Relaxed structures: I4/mmm ZrH2(101) on R-3c InF3(01-12)

6 cells of ZrH2(101) on 2 of InF3(01-12), with [10-1] along [01-1-1]; the film is strained by +1.5% and −3.4% in the plane and +1.1% along its normal. The learned potential PET-MAD placed the film on the substrate, for up to three pairs of terminations. DFT then relaxed up to 6 Å on each side of the interface, with the rest of the substrate held and the rest of the film rigid, and the same atoms of each slab alone.

The interface (60 F, 48 H, 20 In and 24 Zr atoms), relaxed in r2SCAN+rVV10:
152
Lattice="0 5.7461 0 -10.1654 0 0 0 0 43.2" pbc="T T F"
F -8.516 5.462 6.866
F -3.433 5.462 6.866
F -6.616 3.515 8.038
F -1.533 3.515 8.038
F -5.899 0.676 8.127
F -0.817 0.676 8.127
In -7.623 5.303 8.59
In -2.54 5.303 8.59
In -5.114 2.406 8.838
In -0.031 2.406 8.838
F -8.46 1.412 9.245
F -3.377 1.412 9.245
F -9.242 4.131 9.317
F -4.16 4.131 9.317
F -6.916 5.039 10.557
F -1.833 5.039 10.557
F -5.972 2.148 10.682
F -0.889 2.148 10.682
F -9.293 0.093 11.916
F -4.21 0.093 11.916
F -8.513 2.967 11.92
F -3.43 2.967 11.92
In -5.083 1.875 12.521
In 0 1.875 12.521
In -7.624 4.748 12.521
In -2.541 4.748 12.521
F -6.756 0.795 13.121
F -1.673 0.795 13.121
F -5.951 3.668 13.121
F -0.868 3.668 13.121
F -9.36 1.563 14.413
F -4.277 1.563 14.413
F -8.43 4.436 14.413
F -3.347 4.436 14.413
F -6.756 2.33 15.706
F -1.673 2.33 15.706
F -5.951 5.204 15.706
F -0.868 5.204 15.706
In -5.083 1.25 16.305
In 0 1.25 16.305
In -7.624 4.123 16.305
In -2.541 4.123 16.305
F -8.492 0.17 16.905
F -3.409 0.17 16.905
F -9.297 3.043 16.905
F -4.215 3.043 16.905
F -5.888 0.938 18.198
F -0.806 0.938 18.198
F -6.819 3.811 18.198
F -1.736 3.811 18.198
F -8.492 1.705 19.49
F -3.409 1.705 19.49
F -9.297 4.579 19.49
F -4.215 4.579 19.49
In -2.574 3.522 20.035
In -10.125 0.603 20.057
In -5.07 0.621 20.126
In -7.608 3.503 20.073
F -6.767 5.313 20.607
F -1.67 5.285 20.619
F -5.96 2.399 20.663
F -1.106 2.211 20.847
F -9.491 0.34 21.976
F -3.961 0.619 21.984
F -8.315 3.205 22.039
F -3.219 3.27 21.995
In -2.227 1.66 22.833
F -5.677 3.867 22.809
F -6.442 0.78 23.037
F -1.744 5.524 23.347
F -0.658 2.811 23.367
In -7.068 2.638 23.642
In -9.84 4.811 23.803
In -4.884 5.362 24.178
F -2.99 1.884 24.767
F -8.505 1.824 24.878
F -7.175 4.422 24.981
F -5.683 2.062 25.117
F -0.643 1.244 25.709
F -2.068 4.025 25.728
H -9.751 3.567 26.029
H -8.97 5.713 26.535
H -5.688 0.033 26.59
H -4.088 3.034 26.617
H -7.362 2.843 26.746
H -2.339 0.21 26.783
Zr -2.318 2.129 26.787
Zr -9.127 1.964 26.939
Zr -0.553 4.877 27.035
Zr -5.647 1.944 27.245
Zr -7.33 4.76 27.165
Zr -3.97 4.936 27.158
H -7.403 1.021 27.813
H -3.86 1.161 27.839
H -0.611 1.12 27.904
H -9.084 3.905 27.9
H -5.621 3.925 27.874
H -2.253 3.932 27.937
H -9.047 2.07 29.149
H -2.251 2.095 29.137
H -0.562 4.958 29.147
H -3.929 4.982 29.236
H -5.636 2.091 29.309
H -7.351 4.95 29.253
Zr -7.37 1.153 29.945
Zr -3.902 1.172 29.947
Zr -0.57 1.156 29.892
Zr -9.053 4.005 29.927
Zr -2.239 4.026 29.921
Zr -5.634 4.046 29.964
H -9.056 0.228 30.661
H -2.229 0.233 30.657
H -5.633 0.261 30.67
H -7.343 3.115 30.666
H -3.929 3.128 30.67
H -0.563 3.1 30.66
H -7.318 1.337 32.045
H -3.93 1.337 32.045
H -0.541 1.337 32.045
H -9.012 4.21 32.045
H -5.624 4.21 32.045
H -2.235 4.21 32.045
Zr -9.011 0.417 32.749
Zr -5.623 0.417 32.749
Zr -2.234 0.417 32.749
Zr -7.317 3.29 32.749
Zr -3.928 3.29 32.749
Zr -0.54 3.29 32.749
H -9.01 2.384 33.536
H -5.622 2.384 33.536
H -2.233 2.384 33.536
H -7.316 5.257 33.536
H -3.927 5.257 33.536
H -0.539 5.257 33.536
H -9.007 0.646 34.893
H -5.618 0.646 34.893
H -2.23 0.646 34.893
H -7.313 3.519 34.893
H -3.924 3.519 34.893
H -0.536 3.519 34.893
Zr -9.006 2.603 35.578
Zr -5.618 2.603 35.578
Zr -2.229 2.603 35.578
Zr -7.312 5.476 35.578
Zr -3.924 5.476 35.578
Zr -0.535 5.476 35.578
H -7.31 1.663 36.452
H -3.922 1.663 36.452
H -0.533 1.663 36.452
H -9.005 4.536 36.452
H -5.616 4.536 36.452
H -2.228 4.536 36.452

The strained slab of I4/mmm ZrH2(101) alone (48 H and 24 Zr atoms), relaxed in r2SCAN+rVV10:
72
Lattice="0 5.7461 0 -10.1654 0 0 0 0 24" pbc="T T F"
H -7.301 2.7 6.908
H -3.912 2.7 6.909
H -0.524 2.7 6.908
H -8.995 5.573 6.908
H -5.606 5.573 6.909
H -2.218 5.572 6.908
Zr -8.995 1.751 7.776
Zr -5.606 1.751 7.776
Zr -2.218 1.751 7.776
Zr -7.301 4.624 7.776
Zr -3.912 4.624 7.776
Zr -0.524 4.624 7.776
H -7.3 0.837 8.458
H -3.912 0.837 8.458
H -0.523 0.837 8.458
H -8.994 3.71 8.458
H -5.606 3.71 8.458
H -2.218 3.71 8.458
H -8.991 1.949 9.81
H -5.603 1.949 9.81
H -2.214 1.949 9.81
H -7.297 4.822 9.81
H -3.909 4.822 9.81
H -0.52 4.822 9.81
Zr -7.296 1.045 10.589
Zr -3.908 1.045 10.589
Zr -0.519 1.045 10.589
Zr -8.991 3.918 10.589
Zr -5.602 3.918 10.589
Zr -2.214 3.918 10.589
H -8.99 0.138 11.307
H -5.601 0.138 11.307
H -2.213 0.138 11.307
H -7.296 3.011 11.307
H -3.907 3.011 11.307
H -0.519 3.011 11.307
H -7.291 1.294 12.682
H -3.903 1.294 12.682
H -0.514 1.294 12.682
H -8.986 4.167 12.682
H -5.597 4.167 12.682
H -2.208 4.167 12.682
Zr -8.984 0.374 13.386
Zr -5.596 0.374 13.386
Zr -2.207 0.374 13.386
Zr -7.29 3.247 13.386
Zr -3.902 3.247 13.386
Zr -0.513 3.247 13.386
H -8.983 2.341 14.172
H -5.595 2.341 14.172
H -2.206 2.341 14.172
H -7.289 5.214 14.172
H -3.901 5.214 14.172
H -0.512 5.214 14.172
H -8.98 0.603 15.529
H -5.591 0.603 15.529
H -2.203 0.603 15.529
H -7.286 3.476 15.529
H -3.897 3.476 15.529
H -0.509 3.476 15.529
Zr -8.979 2.56 16.215
Zr -5.591 2.56 16.215
Zr -2.202 2.56 16.215
Zr -7.285 5.433 16.215
Zr -3.897 5.433 16.215
Zr -0.508 5.433 16.215
H -7.284 1.62 17.088
H -3.895 1.62 17.088
H -0.506 1.62 17.088
H -8.978 4.493 17.088
H -5.589 4.493 17.088
H -2.201 4.493 17.088
